Relaxed point defects in Sr2Bi2S5 (Pnma)

Each is one defect in a periodic cell, named by the atoms that it adds and removes. Nearby atoms may have rearranged, and its site needn't be the most stable one. Unless it was free, the lattice is the bulk crystal's, which may come from another functional.

One S vacancy (Bi24S59Sr24), relaxed in r2SCAN:
107
Lattice="0 0 -10.2508 0 -12.3392 -20.5016 -22.9449 0 0" pbc="T T T"
S -3.939 -11.309 -28.751
S -15.47 -11.258 -27.713
Sr -22.294 -11.286 -27.397
S -8.53 -11.303 -27.36
Bi -13.539 -11.302 -25.734
S -1.743 -11.303 -25.463
S -17.685 -11.378 -25.269
S -10.921 -11.332 -24.181
S -14.572 -9.254 -24.096
Bi -19.862 -11.336 -24.039
Sr -4.991 -11.3 -23.653
Sr -0.538 -9.254 -23.744
S -7.49 -9.254 -23.626
Sr -16.262 -11.348 -22.466
Sr -12.112 -9.254 -22.44
S -18.704 -9.254 -22.268
S -3.008 -9.254 -22.062
S -22.331 -11.332 -21.951
Bi -8.498 -11.299 -21.998
S -22.331 -7.177 -21.951
Bi -8.498 -7.209 -21.998
S -13.451 -11.358 -20.88
S -13.451 -7.151 -20.88
S -6.327 -11.316 -20.738
S -6.327 -7.192 -20.738
S -9.819 -9.254 -20.461
Bi -1.991 -11.304 -20.436
Bi -20.751 -9.254 -20.431
Bi -1.991 -7.205 -20.436
Bi -14.617 -9.254 -19.316
S -0.503 -9.254 -18.977
S -19.808 -11.267 -18.819
Sr -11.081 -11.267 -18.787
S -19.808 -7.242 -18.819
Sr -11.081 -7.241 -18.787
Sr -6.518 -9.254 -18.562
Sr -6.534 -5.141 -18.569
S -3.939 -7.2 -18.5
S -15.47 -7.25 -17.462
Sr -17.932 -5.141 -17.272
Sr -22.294 -7.223 -17.146
S -8.53 -7.206 -17.109
Sr -17.979 -9.254 -17.028
S -12.048 -5.16 -16.916
S -11.965 -9.254 -16.778
Bi -2.983 -9.254 -16.813
Bi -2.981 -5.154 -16.811
S -5.174 -9.254 -15.615
S -5.167 -5.156 -15.606
Bi -13.539 -7.207 -15.483
S -21.052 -9.254 -15.423
Bi -9.476 -9.254 -15.44
S -21.124 -5.206 -15.411
Bi -9.465 -5.164 -15.425
S -1.743 -7.206 -15.213
S -1.745 -3.085 -15.213
S -17.742 -3.085 -15.089
S -17.685 -7.131 -15.018
S -10.933 -3.085 -13.971
S -10.921 -7.177 -13.93
S -14.555 -5.112 -13.85
Bi -19.862 -7.173 -13.788
Bi -19.911 -3.085 -13.85
Sr -0.584 -5.143 -13.493
Sr -4.991 -7.209 -13.402
S -7.537 -5.139 -13.417
Sr -5 -3.085 -13.423
Sr -16.262 -7.161 -12.216
S -18.964 -5.097 -12.182
Sr -12.094 -5.118 -12.172
Sr -16.393 -3.085 -12.177
S -3.041 -5.128 -11.799
S -3.041 -1.042 -11.799
S -22.342 -3.085 -11.665
Bi -8.521 -3.085 -11.747
S -13.34 -3.085 -10.457
S -6.344 -3.085 -10.509
S -9.795 -5.16 -10.177
Bi -20.91 -5.13 -10.205
Bi -2.057 -3.085 -10.185
Bi -20.91 -1.04 -10.205
S -9.795 -1.009 -10.177
S -16.699 -5.172 -10.011
S -16.699 -0.998 -10.011
Bi -14.499 -5.161 -8.849
Bi -14.499 -1.009 -8.849
S -0.497 -5.147 -8.689
S -0.497 -1.023 -8.689
S -19.869 -3.085 -8.566
Sr -10.908 -3.085 -8.472
Sr -6.534 -1.028 -8.318
S -3.967 -3.085 -8.24
S -15.456 -3.085 -7.176
Sr -17.932 -1.029 -7.021
Sr -22.299 -3.085 -6.866
S -8.44 -3.085 -6.8
S -12.048 -1.009 -6.665
Bi -2.981 -1.016 -6.561
S -5.167 -1.014 -5.356
Bi -13.543 -3.085 -5.194
S -21.124 -0.963 -5.161
Bi -9.465 -1.006 -5.174
S -14.555 -1.057 -3.6
S -7.537 -1.031 -3.167
Sr -0.584 -1.026 -3.242
S -18.964 -1.073 -1.931
Sr -12.094 -1.052 -1.921
